Relaxed structures: P6/mmm YSi2(10-10) on P4/mmm FePd(001)

4 cells of YSi2(10-10) on 9 of FePd(001), with [1-210] along [100]; the film is strained by +1.9% and −0.4% in the plane and −0.2% along its normal. The learned potential PET-MAD placed the film on the substrate, for up to three pairs of terminations. DFT then relaxed up to 6 Å on each side of the interface, with the rest of the substrate held and the rest of the film rigid, and the same atoms of each slab alone.

The interface (36 Fe, 36 Pd, 32 Si and 16 Y atoms), relaxed in r2SCAN+rVV10:
120
Lattice="8.0997 0 0 0 8.0997 0 0 0 40.96" pbc="T T F"
Pd 1.35 1.35 6.791
Pd 4.05 1.35 6.791
Pd 6.75 1.35 6.791
Pd 1.35 4.05 6.791
Pd 4.05 4.05 6.791
Pd 6.75 4.05 6.791
Pd 1.35 6.75 6.791
Pd 4.05 6.75 6.791
Pd 6.75 6.75 6.791
Fe 0 0 8.652
Fe 2.7 0 8.652
Fe 5.4 0 8.652
Fe 0 2.7 8.652
Fe 2.7 2.7 8.652
Fe 5.4 2.7 8.652
Fe 0 5.4 8.652
Fe 2.7 5.4 8.652
Fe 5.4 5.4 8.652
Pd 1.35 1.35 10.513
Pd 4.05 1.35 10.513
Pd 6.75 1.35 10.513
Pd 1.35 4.05 10.513
Pd 4.05 4.05 10.513
Pd 6.75 4.05 10.513
Pd 1.35 6.75 10.513
Pd 4.05 6.75 10.513
Pd 6.75 6.75 10.513
Fe 0 0 12.373
Fe 2.7 0 12.373
Fe 5.4 0 12.373
Fe 0 2.7 12.373
Fe 2.7 2.7 12.373
Fe 5.4 2.7 12.373
Fe 0 5.4 12.373
Fe 2.7 5.4 12.373
Fe 5.4 5.4 12.373
Pd 1.35 1.35 14.234
Pd 4.05 1.35 14.234
Pd 6.75 1.35 14.234
Pd 1.35 4.05 14.234
Pd 4.05 4.05 14.234
Pd 6.75 4.05 14.234
Pd 1.35 6.75 14.234
Pd 4.05 6.75 14.234
Pd 6.75 6.75 14.234
Fe 0.001 -0.001 16.088
Fe 2.695 -0.001 16.084
Fe 5.404 0 16.083
Fe 0.001 2.708 16.09
Fe 2.677 2.687 16.082
Fe 5.423 2.688 16.082
Fe 0.001 5.392 16.09
Fe 2.677 5.413 16.083
Fe 5.423 5.412 16.082
Pd 1.342 1.343 17.95
Pd 4.05 1.343 17.928
Pd 6.759 1.343 17.947
Pd 4.05 4.05 17.869
Pd 4.05 6.756 17.93
Pd 6.759 6.757 17.948
Pd 1.34 4.05 17.963
Pd 6.76 4.05 17.963
Pd 1.342 6.757 17.951
Fe 2.741 0.001 19.771
Fe 5.363 0.001 19.774
Fe 0 2.709 19.799
Fe 2.792 2.777 19.756
Fe 5.309 2.776 19.755
Fe 2.792 5.322 19.756
Fe 5.309 5.322 19.756
Fe -0.001 5.388 19.798
Fe 8.097 0.002 19.935
Si 1.553 1.517 21.235
Si 6.545 1.522 21.238
Si 1.551 6.583 21.232
Si 6.548 6.579 21.235
Y 0 4.047 22.519
Y 4.051 4.046 22.497
Y 4.05 8.097 22.522
Y 8.098 8.098 23.081
Si 2.057 2.063 23.522
Si 6.042 2.063 23.526
Si 2.057 6.031 23.519
Si 6.041 6.031 23.522
Si 4.047 2.045 24.833
Si 4.047 6.047 24.832
Si 8.098 2.136 24.895
Si 8.098 5.958 24.895
Y 2.067 4.047 26.098
Y 6.021 4.047 26.099
Y 2.064 8.097 26.08
Y 6.025 8.097 26.081
Si 4.042 2.023 27.189
Si 8.092 2.023 27.189
Si 4.042 6.073 27.189
Si 8.092 6.073 27.189
Si 2.015 2.018 28.364
Si 6.065 2.018 28.364
Si 2.015 6.068 28.364
Si 6.065 6.068 28.364
Y 4.039 4.046 29.473
Y 8.088 4.046 29.473
Y 4.039 8.096 29.473
Y 8.088 8.096 29.473
Si 2.015 2.021 30.672
Si 6.065 2.021 30.672
Si 2.015 6.07 30.672
Si 6.065 6.07 30.672
Si 4.043 2.026 31.872
Si 8.093 2.026 31.872
Si 4.043 6.076 31.872
Si 8.093 6.076 31.872
Y 2.014 4.046 33.057
Y 6.064 4.046 33.057
Y 2.014 8.096 33.057
Y 6.064 8.096 33.057
Si 4.035 2.018 34.144
Si 8.085 2.018 34.144
Si 4.035 6.068 34.144
Si 8.085 6.068 34.144

The strained slab of P6/mmm YSi2(10-10) alone (32 Si and 16 Y atoms), relaxed in r2SCAN+rVV10:
48
Lattice="8.0997 0 0 0 8.0997 0 0 0 25.92" pbc="T T F"
Si 2.022 2.018 6.655
Si 6.071 2.018 6.655
Si 2.022 6.068 6.655
Si 6.071 6.068 6.655
Y 4.047 4.043 7.757
Y 8.097 4.043 7.757
Y 4.047 8.093 7.757
Y 8.097 8.093 7.757
Si 2.022 2.019 8.91
Si 6.072 2.019 8.91
Si 2.022 6.069 8.91
Si 6.072 6.069 8.91
Si 4.046 2.017 10.103
Si 8.096 2.017 10.103
Si 4.046 6.067 10.103
Si 8.096 6.067 10.103
Y 2.021 4.043 11.303
Y 6.071 4.043 11.303
Y 2.021 8.093 11.303
Y 6.071 8.093 11.303
Si 4.047 2.02 12.374
Si 8.097 2.02 12.374
Si 4.047 6.07 12.374
Si 8.097 6.07 12.374
Si 2.02 2.015 13.549
Si 6.07 2.015 13.549
Si 2.02 6.065 13.549
Si 6.07 6.065 13.549
Y 4.043 4.043 14.658
Y 8.093 4.043 14.658
Y 4.043 8.092 14.658
Y 8.093 8.092 14.658
Si 2.02 2.017 15.857
Si 6.07 2.017 15.857
Si 2.02 6.067 15.857
Si 6.07 6.067 15.857
Si 4.048 2.022 17.056
Si 8.098 2.022 17.056
Si 4.048 6.072 17.056
Si 8.098 6.072 17.056
Y 2.019 4.043 18.241
Y 6.069 4.043 18.241
Y 2.019 8.093 18.241
Y 6.069 8.093 18.241
Si 4.04 2.015 19.329
Si 8.09 2.015 19.329
Si 4.04 6.065 19.329
Si 8.09 6.065 19.329
